Relaxed structures: Pnma PtSi(101) on P4/mmm FePd(100)

1 cell of PtSi(101) on 3 of FePd(100), with [010] along [001]; the film is strained by +3.2% and −0.8% in the plane and −1.2% along its normal. The learned potential PET-MAD placed the film on the substrate, for up to three pairs of terminations. DFT then relaxed up to 6 Å on each side of the interface, with the rest of the substrate held and the rest of the film rigid, and the same atoms of each slab alone.

The interface (15 Fe, 15 Pd, 12 Pt and 12 Si atoms), relaxed in r2SCAN+rVV10:
54
Lattice="0 3.7214 0 -8.0997 0 0 0 0 38.4" pbc="T T F"
Pd -6.75 1.861 7.167
Pd -4.05 1.861 7.167
Pd -1.35 1.861 7.167
Fe -5.4 0 8.517
Fe -2.7 0 8.517
Fe 0 0 8.517
Pd -6.75 1.861 9.867
Pd -4.05 1.861 9.867
Pd -1.35 1.861 9.867
Fe -5.4 0 11.217
Fe -2.7 0 11.217
Fe 0 0 11.217
Pd -6.75 1.861 12.567
Pd -4.05 1.861 12.567
Pd -1.35 1.861 12.567
Fe -5.4 0 13.917
Fe -2.7 0 13.917
Fe 0 0 13.917
Pd -1.343 1.861 15.245
Pd -6.748 1.861 15.262
Pd -4.048 1.861 15.265
Fe -8.086 0 16.601
Fe -5.425 0 16.611
Fe -2.667 0 16.587
Pd -4.04 1.861 17.949
Pd -1.314 1.861 17.948
Pd -6.761 1.861 17.998
Fe -5.329 0.001 19.232
Fe -2.747 0.002 19.198
Fe -8.094 3.72 19.596
Si -1.72 1.863 20.292
Si -6.415 1.861 20.391
Pt -4.062 1.866 20.795
Pt -0.06 1.844 21.875
Si -4.44 0.004 22.287
Si -0.997 3.701 23.095
Pt -2.607 1.827 23.25
Pt -6.624 3.713 23.41
Pt -4.27 3.695 24.771
Si -5.913 1.845 24.866
Pt -0.275 1.864 24.854
Si -2.639 1.838 25.64
Si -0.552 3.72 26.358
Si -5.329 3.709 27.098
Pt -6.936 1.851 27.244
Pt -2.913 3.703 27.189
Pt -4.545 1.848 28.742
Pt -0.567 3.71 28.725
Si -2.096 1.849 28.968
Si -6.833 1.846 29.696
Si -4.715 3.707 30.541
Pt -2.975 1.846 31.111
Pt -7.091 3.706 31.075
Si -1.437 3.708 31.215

The slab of P4/mmm FePd(100) alone (15 Fe and 15 Pd atoms), relaxed in r2SCAN+rVV10:
30
Lattice="0 3.7214 0 -8.0997 0 0 0 0 25.6" pbc="T T F"
Pd -6.75 1.861 6.725
Pd -4.05 1.861 6.725
Pd -1.35 1.861 6.725
Fe -5.4 0 8.075
Fe -2.7 0 8.075
Fe 0 0 8.075
Pd -6.75 1.861 9.425
Pd -4.05 1.861 9.425
Pd -1.35 1.861 9.425
Fe -5.4 0 10.775
Fe -2.7 0 10.775
Fe 0 0 10.775
Pd -6.75 1.861 12.125
Pd -4.05 1.861 12.125
Pd -1.35 1.861 12.125
Fe -5.4 0 13.475
Fe -2.7 0 13.475
Fe 0 0 13.475
Pd -6.75 1.861 14.83
Pd -4.05 1.861 14.83
Pd -1.35 1.861 14.83
Fe -5.4 0 16.201
Fe -2.7 0 16.201
Fe 0 0 16.201
Pd -6.75 1.861 17.576
Pd -4.05 1.861 17.576
Pd -1.35 1.861 17.576
Fe -5.4 0 18.67
Fe -2.7 0 18.67
Fe 0 0 18.67

The strained slab of Pnma PtSi(101) alone (12 Pt and 12 Si atoms), relaxed in r2SCAN+rVV10:
24
Lattice="0 3.7214 0 -8.0997 0 0 0 0 24" pbc="T T F"
Si -1.633 1.839 6.735
Pt -0.141 3.697 6.861
Pt -4.052 1.851 6.991
Si -6.432 1.854 7.527
Si -4.38 3.712 8.31
Si -0.978 3.709 9.024
Pt -2.481 1.847 9.285
Pt -6.684 3.72 9.285
Pt -4.248 3.708 10.76
Si -5.869 1.851 10.902
Pt -0.186 1.862 10.858
Si -2.58 1.839 11.643
Si -0.494 0 12.361
Si -5.271 3.71 13.101
Pt -6.877 1.852 13.247
Pt -2.855 3.705 13.192
Pt -4.487 1.85 14.745
Pt -0.508 3.711 14.728
Si -2.038 1.85 14.971
Si -6.774 1.847 15.699
Si -4.657 3.708 16.544
Pt -2.916 1.848 17.114
Pt -7.033 3.707 17.077
Si -1.378 3.71 17.218
